Relaxed structures from a DFT study of SnMe4 adsorbed on hydroxylated α-Al2O3(0001), with 15.3 bridging OH per nm²

They can include metastable forms and reference structures, such as a clean host or a free molecule. Learned potentials proposed many of the starting structures, and made any amorphous part.

The free adsorbate (C4H12Sn), relaxed in r2SCAN+rVV10:
17
C4H12Sn
Sn 0 0 0.001
C -1.855 -1.082 0.164
H -1.741 -1.931 0.838
H -2.164 -1.454 -0.812
H -2.64 -0.434 0.553
C 0.585 0.72 1.945
H -0.179 1.383 2.349
H 1.523 1.271 1.879
H 0.721 -0.114 2.633
C 1.528 -1.307 -0.772
H 1.671 -2.158 -0.107
H 1.245 -1.68 -1.756
H 2.474 -0.773 -0.861
C -0.259 1.669 -1.336
H 0.672 2.229 -1.428
H -0.553 1.32 -2.326
H -1.032 2.339 -0.961

A slab (Al49C4H33O84Sn), relaxed in r2SCAN+rVV10 with the first 35 atoms held:
171
Lattice="12.5758 0 0 -6.2879 10.891 0 0 0 28" pbc="T T F"
Al 0.001 0 5
Al 8.085 1.556 5
Al 3.594 3.112 5
Al -0.897 4.668 5
Al 7.187 6.224 5
Al 2.696 7.78 5
Al -1.796 9.335 5
O 11.002 0.59 5.137
O 1.299 1.069 5.137
O 3.871 1.453 5.137
O 6.511 2.146 5.137
O 9.383 2.625 5.137
O -0.621 3.009 5.137
O 2.019 3.702 5.137
O 4.892 4.181 5.137
O 7.464 4.565 5.137
O -2.472 5.258 5.137
O 0.401 5.737 5.137
O 2.972 6.121 5.137
O 5.612 6.814 5.137
O -4.091 7.293 5.137
O -1.519 7.677 5.137
O 1.121 8.369 5.137
O 3.994 8.848 5.137
O 6.565 9.233 5.137
O -3.37 9.925 5.137
O -0.498 10.404 5.137
O 2.074 10.789 5.137
Al 5.391 1.038 6.002
Al 0.899 2.594 6.002
Al 8.984 4.149 6.002
Al 4.492 5.705 6.002
Al 0.001 7.261 6.002
Al -4.49 8.817 6.002
Al 3.594 10.373 6.002
Al 2.696 0.519 6.281
Al 10.78 2.075 6.281
Al 6.289 3.631 6.281
Al 1.797 5.187 6.281
Al -2.694 6.742 6.281
Al 5.39 8.298 6.281
Al 0.899 9.854 6.281
O 4.276 0.066 7.281
O 6.789 0.559 7.279
O 9.598 0.933 7.279
O -0.216 1.621 7.28
O 2.297 2.115 7.277
O 5.107 2.489 7.279
O 7.868 3.177 7.281
O 10.382 3.671 7.278
O 0.615 4.045 7.279
O 3.377 4.733 7.28
O 5.891 5.227 7.278
O 8.699 5.601 7.279
O -1.115 6.289 7.28
O 1.399 6.783 7.279
O 4.208 7.156 7.279
O 6.97 7.844 7.281
O -3.092 8.338 7.278
O -0.283 8.712 7.279
O 2.479 9.401 7.281
O 4.992 9.894 7.278
O -4.774 10.268 7.279
Al 3.595 3.11 8.149
Al -6.287 10.89 8.15
Al 8.086 1.555 8.152
Al -0.898 4.667 8.151
Al 7.188 6.222 8.152
Al 2.696 7.778 8.151
Al -1.795 9.334 8.151
Al 5.388 1.038 8.611
Al 0.895 2.595 8.61
Al 8.98 4.15 8.613
Al 4.489 5.706 8.611
Al -0.002 7.262 8.612
Al -4.494 8.817 8.612
Al 3.591 10.373 8.612
O 8.361 0.121 9.465
O 11.185 0.477 9.468
O 1.112 0.965 9.464
O 3.868 1.675 9.463
O 6.695 2.033 9.468
O 9.197 2.521 9.467
O -0.624 3.232 9.463
O 2.203 3.588 9.468
O 4.705 4.075 9.464
O 7.461 4.788 9.465
O -2.289 5.146 9.468
O 0.213 5.632 9.465
O 2.97 6.344 9.463
O 5.796 6.701 9.468
O 8.298 7.188 9.467
O -1.521 7.9 9.464
O 1.305 8.258 9.469
O 3.807 8.744 9.467
O 6.562 9.455 9.461
O -3.185 9.813 9.467
O -0.684 10.3 9.467
Al 2.694 0.517 10.384
Al 10.781 2.074 10.389
Al 6.289 3.629 10.389
Al 1.797 5.186 10.385
Al -2.694 6.741 10.389
Al 5.391 8.296 10.386
Al 0.9 9.853 10.387
Al 12.555 0.017 10.72
Al 8.064 1.577 10.723
Al 3.573 3.13 10.718
Al -0.92 4.688 10.722
Al 7.164 6.243 10.724
Al 2.673 7.8 10.723
Al -1.818 9.355 10.722
O 6.939 0.444 11.612
H 4.828 0.601 11.643
O 9.606 1.101 11.572
O -0.416 1.543 11.623
O 2.453 2 11.62
H 0.339 2.156 11.622
O 5.114 2.655 11.564
O 7.662 3.098 11.629
O -2.044 3.556 11.61
O 0.625 4.21 11.559
O 3.173 4.656 11.623
O 6.035 5.112 11.609
H 3.927 5.271 11.64
O 8.706 5.768 11.569
O -1.321 6.209 11.629
O 1.547 6.667 11.609
O 4.214 7.322 11.568
O 6.763 7.766 11.629
O -2.944 8.225 11.611
H 7.517 8.379 11.648
O -0.277 8.879 11.568
O 2.272 9.321 11.63
O 5.144 9.778 11.612
O -4.766 10.435 11.558
O -2.215 10.879 11.628
H 8.414 3.715 11.65
H -0.567 6.823 11.651
H 3.026 9.935 11.652
H 7.337 0.158 12.437
H 2.877 1.687 12.424
H 6.411 4.829 12.446
H 1.938 6.378 12.437
H -2.555 7.943 12.442
H 5.544 9.488 12.435
H 9.77 1.369 12.475
H 5.269 2.911 12.473
H -1.664 3.295 12.453
H 0.783 4.439 12.475
H 8.874 6.02 12.476
H 4.384 7.578 12.474
H -0.108 9.135 12.474
H -4.599 10.665 12.472
H 0.12 2.605 13.811
H 3.648 3.742 13.789
H -3.255 10.88 14.008
H 4.748 2.619 14.645
H -4.926 10.618 14.583
C 0.34 3.005 14.801
C 3.89 3.287 14.751
H 0.393 4.095 14.76
C 2.35 0.107 14.853
Sn 2.202 2.167 15.493
H -0.465 2.728 15.483
H 4.154 4.075 15.458
H -3.559 10.39 15.676
C 2.232 2.203 17.648
H 1.417 1.6 18.048
H 3.176 1.804 18.02
H 2.12 3.224 18.013

A slab (Al49C4H33O84Sn), relaxed in r2SCAN+rVV10 with the first 35 atoms held:
171
Lattice="12.5758 0 0 -6.2879 10.891 0 0 0 28" pbc="T T F"
Al 0.001 0 5
Al 8.085 1.556 5
Al 3.594 3.112 5
Al -0.897 4.668 5
Al 7.187 6.224 5
Al 2.696 7.78 5
Al -1.796 9.335 5
O 11.002 0.59 5.137
O 1.299 1.069 5.137
O 3.871 1.453 5.137
O 6.511 2.146 5.137
O 9.383 2.625 5.137
O -0.621 3.009 5.137
O 2.019 3.702 5.137
O 4.892 4.181 5.137
O 7.464 4.565 5.137
O -2.472 5.258 5.137
O 0.401 5.737 5.137
O 2.972 6.121 5.137
O 5.612 6.814 5.137
O -4.091 7.293 5.137
O -1.519 7.677 5.137
O 1.121 8.369 5.137
O 3.994 8.848 5.137
O 6.565 9.233 5.137
O -3.37 9.925 5.137
O -0.498 10.404 5.137
O 2.074 10.789 5.137
Al 5.391 1.038 6.002
Al 0.899 2.594 6.002
Al 8.984 4.149 6.002
Al 4.492 5.705 6.002
Al 0.001 7.261 6.002
Al -4.49 8.817 6.002
Al 3.594 10.373 6.002
Al 2.696 0.519 6.281
Al 10.78 2.075 6.281
Al 6.289 3.631 6.281
Al 1.797 5.187 6.281
Al -2.694 6.742 6.281
Al 5.391 8.299 6.281
Al 0.899 9.854 6.28
O 4.276 0.066 7.281
O 6.789 0.559 7.278
O 9.598 0.933 7.279
O -0.216 1.621 7.281
O 2.297 2.115 7.279
O 5.106 2.489 7.279
O 7.868 3.177 7.28
O 10.382 3.671 7.278
O 0.615 4.045 7.28
O 3.377 4.733 7.281
O 5.891 5.226 7.277
O 8.7 5.6 7.279
O -1.114 6.289 7.281
O 1.399 6.782 7.278
O 4.208 7.156 7.279
O 6.971 7.845 7.28
O -3.092 8.338 7.278
O -0.283 8.712 7.279
O 2.479 9.4 7.28
O 4.992 9.895 7.278
O -4.774 10.268 7.279
Al 7.188 6.222 8.15
Al 2.696 7.778 8.15
Al 8.086 1.555 8.15
Al 3.594 3.111 8.152
Al -0.897 4.666 8.153
Al -1.795 9.334 8.151
Al -6.286 10.89 8.15
Al 5.387 1.038 8.611
Al 0.896 2.595 8.613
Al 8.981 4.15 8.611
Al 4.489 5.706 8.611
Al -0.002 7.261 8.612
Al -4.492 8.817 8.611
Al 3.591 10.374 8.611
O 8.359 0.12 9.461
O 11.186 0.477 9.47
O 1.113 0.963 9.466
O 3.869 1.677 9.464
O 6.694 2.034 9.467
O 9.196 2.52 9.464
O -0.623 3.232 9.465
O 2.203 3.59 9.47
O 4.705 4.077 9.467
O 7.462 4.788 9.463
O -2.288 5.145 9.469
O 0.215 5.633 9.469
O 2.97 6.344 9.463
O 5.797 6.701 9.466
O 8.3 7.187 9.465
O -1.52 7.9 9.464
O 1.306 8.258 9.468
O 3.808 8.745 9.465
O 6.563 9.456 9.462
O -3.186 9.813 9.467
O -0.684 10.3 9.466
Al 2.697 0.518 10.387
Al 10.779 2.074 10.389
Al 6.289 3.629 10.387
Al 1.799 5.187 10.392
Al -2.692 6.74 10.388
Al 5.392 8.297 10.383
Al 0.899 9.853 10.385
Al 12.556 0.02 10.721
Al 8.062 1.576 10.72
Al 3.571 3.132 10.724
Al -0.92 4.687 10.726
Al 7.165 6.24 10.72
Al 2.677 7.799 10.72
Al -1.818 9.355 10.722
O 6.938 0.443 11.61
O 9.602 1.101 11.564
O -0.419 1.542 11.626
O 2.446 1.999 11.61
H 0.333 2.158 11.649
O 5.113 2.655 11.569
O 7.661 3.097 11.627
O -2.047 3.554 11.61
H 8.417 3.709 11.649
O 0.622 4.213 11.571
O 3.172 4.654 11.629
O 6.041 5.112 11.612
O 8.706 5.767 11.568
O -1.321 6.209 11.63
O 1.553 6.671 11.614
O 4.221 7.324 11.56
O 6.771 7.767 11.62
O -2.945 8.224 11.609
H 7.53 8.377 11.627
O -0.276 8.879 11.568
O 2.277 9.325 11.625
O 5.148 9.778 11.619
H 3.027 9.944 11.641
O -4.766 10.431 11.563
O -2.219 10.876 11.63
H 4.822 0.6 11.65
H 3.924 5.269 11.651
H -0.569 6.824 11.652
H 7.337 0.158 12.436
H 2.835 1.71 12.438
H -1.673 3.271 12.447
H 6.443 4.822 12.434
H 1.943 6.399 12.449
H -2.561 7.944 12.442
H 5.573 9.48 12.427
H 9.758 1.352 12.475
H 5.279 2.917 12.474
H 0.788 4.472 12.477
H 8.874 6.023 12.474
H 4.377 7.569 12.472
H -0.113 9.139 12.474
H -4.589 10.651 12.477
H 11.247 0.823 13.784
H 2.937 8.527 13.843
H 6.87 8.548 13.921
H 9.652 0.809 14.595
H 3.837 7.198 14.631
C 10.728 0.683 14.734
C 3.382 8.18 14.777
C 6.841 8.993 14.918
H -5.065 9.855 14.946
H 11.076 1.433 15.445
H 2.592 8.077 15.523
Sn 4.848 9.596 15.495
H 7.208 8.254 15.632
C 4.753 9.64 17.648
H 3.775 9.992 17.976
H 5.515 10.307 18.049
H 4.916 8.641 18.054

A slab (Al49C4H33O84Sn), relaxed in r2SCAN+rVV10 with the first 35 atoms held:
171
Lattice="12.5758 0 0 -6.2879 10.891 0 0 0 28" pbc="T T F"
Al 0.001 0 5
Al 8.085 1.556 5
Al 3.594 3.112 5
Al -0.897 4.668 5
Al 7.187 6.224 5
Al 2.696 7.78 5
Al -1.796 9.335 5
O 11.002 0.59 5.137
O 1.299 1.069 5.137
O 3.871 1.453 5.137
O 6.511 2.146 5.137
O 9.383 2.625 5.137
O -0.621 3.009 5.137
O 2.019 3.702 5.137
O 4.892 4.181 5.137
O 7.464 4.565 5.137
O -2.472 5.258 5.137
O 0.401 5.737 5.137
O 2.972 6.121 5.137
O 5.612 6.814 5.137
O -4.091 7.293 5.137
O -1.519 7.677 5.137
O 1.121 8.369 5.137
O 3.994 8.848 5.137
O 6.565 9.233 5.137
O -3.37 9.925 5.137
O -0.498 10.404 5.137
O 2.074 10.789 5.137
Al 5.391 1.038 6.002
Al 0.899 2.594 6.002
Al 8.984 4.149 6.002
Al 4.492 5.705 6.002
Al 0.001 7.261 6.002
Al -4.49 8.817 6.002
Al 3.594 10.373 6.002
Al 2.696 0.519 6.281
Al 10.78 2.075 6.28
Al 6.289 3.631 6.281
Al 1.797 5.187 6.281
Al -2.694 6.743 6.281
Al 5.391 8.298 6.281
Al 0.899 9.854 6.28
O 4.276 0.066 7.28
O 6.789 0.559 7.278
O 9.598 0.933 7.279
O -0.217 1.621 7.281
O 2.297 2.115 7.278
O 5.107 2.489 7.279
O 7.868 3.177 7.28
O 10.382 3.671 7.278
O 0.615 4.045 7.279
O 3.377 4.733 7.28
O 5.891 5.227 7.278
O 8.7 5.601 7.279
O -1.114 6.289 7.281
O 1.399 6.783 7.278
O 4.208 7.156 7.279
O 6.971 7.845 7.28
O -3.092 8.338 7.278
O -0.283 8.712 7.279
O 2.479 9.4 7.28
O 4.992 9.895 7.278
O -4.774 10.268 7.279
Al 8.086 1.555 8.15
Al 2.696 7.778 8.15
Al 3.595 3.111 8.152
Al -0.897 4.666 8.151
Al 7.187 6.222 8.151
Al -1.795 9.334 8.15
Al -6.286 10.889 8.15
Al 5.387 1.039 8.611
Al 0.896 2.594 8.611
Al 8.98 4.151 8.611
Al 4.489 5.706 8.611
Al -0.002 7.262 8.611
Al -4.493 8.817 8.611
Al 3.591 10.373 8.61
O 8.361 0.121 9.463
O 11.185 0.477 9.47
O 1.112 0.964 9.464
O 3.869 1.677 9.464
O 6.695 2.034 9.467
O 9.197 2.521 9.465
O -0.622 3.232 9.464
O 2.203 3.589 9.468
O 4.705 4.076 9.467
O 7.462 4.788 9.464
O -2.288 5.145 9.468
O 0.214 5.633 9.467
O 2.969 6.344 9.461
O 5.798 6.701 9.467
O 8.299 7.188 9.467
O -1.52 7.9 9.464
O 1.305 8.258 9.469
O 3.807 8.745 9.466
O 6.562 9.454 9.461
O -3.184 9.812 9.465
O -0.683 10.3 9.466
Al 2.697 0.517 10.386
Al 10.78 2.073 10.385
Al 6.289 3.629 10.387
Al 1.799 5.186 10.387
Al -2.693 6.741 10.387
Al 5.39 8.296 10.387
Al 0.899 9.853 10.384
Al 12.557 0.018 10.72
Al 8.064 1.576 10.72
Al 3.571 3.131 10.724
Al -0.92 4.688 10.722
Al 7.165 6.244 10.723
Al 2.675 7.799 10.72
Al -1.818 9.356 10.721
O 6.939 0.443 11.609
O 9.605 1.101 11.569
O -0.418 1.544 11.626
O 2.442 1.999 11.607
H 0.336 2.159 11.636
O 5.113 2.654 11.567
O 7.662 3.096 11.628
O -2.043 3.554 11.611
O 0.621 4.213 11.569
O 3.17 4.653 11.628
O 6.041 5.111 11.612
H 3.924 5.268 11.648
O 8.707 5.766 11.567
O -1.32 6.209 11.629
O 1.552 6.669 11.613
O 4.217 7.321 11.557
O 6.765 7.766 11.631
O -2.941 8.223 11.611
H 7.519 8.381 11.645
O -0.275 8.879 11.568
O 2.277 9.325 11.628
O 5.148 9.78 11.617
H 3.027 9.945 11.635
O -4.762 10.43 11.555
O -2.218 10.876 11.628
H 4.821 0.602 11.65
H 8.415 3.712 11.652
H -0.567 6.824 11.65
H 7.337 0.157 12.435
H 2.815 1.713 12.444
H -1.64 3.267 12.433
H 6.437 4.823 12.438
H 1.954 6.384 12.437
H -2.543 7.936 12.436
H 5.55 9.472 12.433
H 9.746 1.389 12.471
H 5.282 2.907 12.474
H 0.79 4.476 12.473
H 8.876 6.021 12.474
H 4.373 7.556 12.472
H -0.111 9.142 12.473
H -4.59 10.658 12.469
H 0.341 0.736 13.781
H 3.509 8.902 13.822
H 8.913 0.888 14.398
H 5.003 8.1 14.402
H 10.229 2.077 14.499
H -5.226 10.176 14.547
C 0.483 0.195 14.719
C 4.143 8.711 14.69
C 9.719 1.27 15.027
H 1.026 0.827 15.423
H 3.568 8.164 15.438
Sn 4.83 10.586 15.509
H 9.276 1.685 15.933
C 4.958 10.402 17.653
H 5.665 9.619 17.927
H 11.581 0.451 18.093
H 3.982 10.152 18.069

A slab (Al49C4H33O84Sn), relaxed in r2SCAN+rVV10 with the first 35 atoms held:
171
Lattice="12.5758 0 0 -6.2879 10.891 0 0 0 28" pbc="T T F"
Al 0.001 0 5
Al 8.085 1.556 5
Al 3.594 3.112 5
Al -0.897 4.668 5
Al 7.187 6.224 5
Al 2.696 7.78 5
Al -1.796 9.335 5
O 11.002 0.59 5.137
O 1.299 1.069 5.137
O 3.871 1.453 5.137
O 6.511 2.146 5.137
O 9.383 2.625 5.137
O -0.621 3.009 5.137
O 2.019 3.702 5.137
O 4.892 4.181 5.137
O 7.464 4.565 5.137
O -2.472 5.258 5.137
O 0.401 5.737 5.137
O 2.972 6.121 5.137
O 5.612 6.814 5.137
O -4.091 7.293 5.137
O -1.519 7.677 5.137
O 1.121 8.369 5.137
O 3.994 8.848 5.137
O 6.565 9.233 5.137
O -3.37 9.925 5.137
O -0.498 10.404 5.137
O 2.074 10.789 5.137
Al 5.391 1.038 6.002
Al 0.899 2.594 6.002
Al 8.984 4.149 6.002
Al 4.492 5.705 6.002
Al 0.001 7.261 6.002
Al -4.49 8.817 6.002
Al 3.594 10.373 6.002
Al 2.696 0.519 6.281
Al 10.78 2.075 6.281
Al 6.289 3.631 6.281
Al 1.797 5.187 6.281
Al -2.694 6.743 6.281
Al 5.39 8.298 6.281
Al 0.899 9.854 6.281
O 4.276 0.065 7.28
O 6.789 0.559 7.278
O 9.598 0.933 7.279
O -0.216 1.621 7.281
O 2.297 2.115 7.278
O 5.107 2.489 7.278
O 7.869 3.177 7.281
O 10.382 3.671 7.278
O 0.615 4.045 7.279
O 3.377 4.733 7.28
O 5.891 5.227 7.278
O 8.7 5.601 7.279
O -1.115 6.289 7.28
O 1.399 6.783 7.279
O 4.208 7.156 7.28
O 6.97 7.844 7.281
O -3.092 8.338 7.278
O -0.283 8.712 7.279
O 2.479 9.4 7.281
O 4.992 9.894 7.279
O -4.774 10.268 7.279
Al 3.594 3.11 8.15
Al 8.086 1.554 8.151
Al -0.897 4.667 8.15
Al 7.188 6.222 8.152
Al 2.696 7.778 8.152
Al -1.795 9.334 8.151
Al -6.286 10.89 8.151
Al 5.388 1.038 8.611
Al 0.896 2.594 8.611
Al 8.981 4.15 8.611
Al 4.488 5.706 8.611
Al -0.002 7.262 8.612
Al -4.494 8.818 8.612
Al 3.591 10.373 8.612
O 8.361 0.12 9.465
O 11.186 0.478 9.47
O 1.111 0.964 9.465
O 3.868 1.676 9.46
O 6.696 2.032 9.466
O 9.198 2.52 9.466
O -0.623 3.232 9.463
O 2.203 3.59 9.469
O 4.706 4.076 9.463
O 7.462 4.788 9.463
O -2.289 5.146 9.468
O 0.213 5.632 9.465
O 2.969 6.344 9.465
O 5.796 6.7 9.47
O 8.298 7.188 9.467
O -1.521 7.901 9.464
O 1.305 8.258 9.468
O 3.807 8.743 9.468
O 6.562 9.455 9.462
O -3.185 9.813 9.467
O -0.684 10.3 9.467
Al 2.694 0.518 10.385
Al 10.781 2.073 10.387
Al 6.29 3.628 10.383
Al 1.796 5.184 10.389
Al -2.694 6.742 10.387
Al 5.392 8.297 10.387
Al 0.9 9.852 10.387
Al 12.555 0.019 10.724
Al 8.064 1.576 10.722
Al 3.575 3.13 10.719
Al -0.921 4.688 10.72
Al 7.164 6.242 10.724
Al 2.673 7.798 10.724
Al -1.818 9.357 10.722
O 6.941 0.443 11.615
H 4.822 0.606 11.643
O 9.605 1.099 11.57
O -0.42 1.542 11.632
O 2.446 2.004 11.605
H 0.334 2.157 11.648
O 5.117 2.651 11.556
O 7.663 3.097 11.627
O -2.044 3.554 11.611
H 8.417 3.711 11.649
O 0.618 4.215 11.57
O 3.179 4.655 11.622
O 6.043 5.107 11.615
H 3.929 5.273 11.642
O 8.707 5.767 11.568
O -1.321 6.209 11.628
O 1.544 6.668 11.607
H -0.567 6.822 11.647
O 4.215 7.321 11.569
O 6.764 7.765 11.629
O -2.942 8.224 11.613
H 7.517 8.38 11.648
O -0.277 8.88 11.569
O 2.273 9.32 11.63
O 5.143 9.778 11.613
O -4.766 10.433 11.56
O -2.217 10.88 11.63
H 3.027 9.933 11.651
H 7.351 0.151 12.433
H 2.824 1.7 12.433
H -1.643 3.269 12.435
H 6.451 4.807 12.431
H -2.542 7.934 12.436
H 5.544 9.491 12.437
H 9.769 1.366 12.474
H 5.297 2.89 12.465
H 0.757 4.487 12.478
H 8.874 6.024 12.474
H 1.903 6.4 12.456
H 4.382 7.58 12.474
H -0.11 9.142 12.474
H -4.597 10.659 12.475
H 2.313 4.493 13.77
H 2.982 0.289 14.059
H 1.337 0.993 14.143
H 5.46 2.025 14.367
H 5.19 3.788 14.356
C 2.245 0.771 14.707
H 0.857 4.049 14.721
C 1.921 4.288 14.769
C 5.103 2.875 14.95
H 2.057 5.164 15.405
H 1.995 0.085 15.517
Sn 3.037 2.61 15.527
H 5.74 2.98 15.828
C 2.902 2.523 17.674
H 1.864 2.405 17.984
H 3.477 1.677 18.054
H 3.296 3.438 18.116
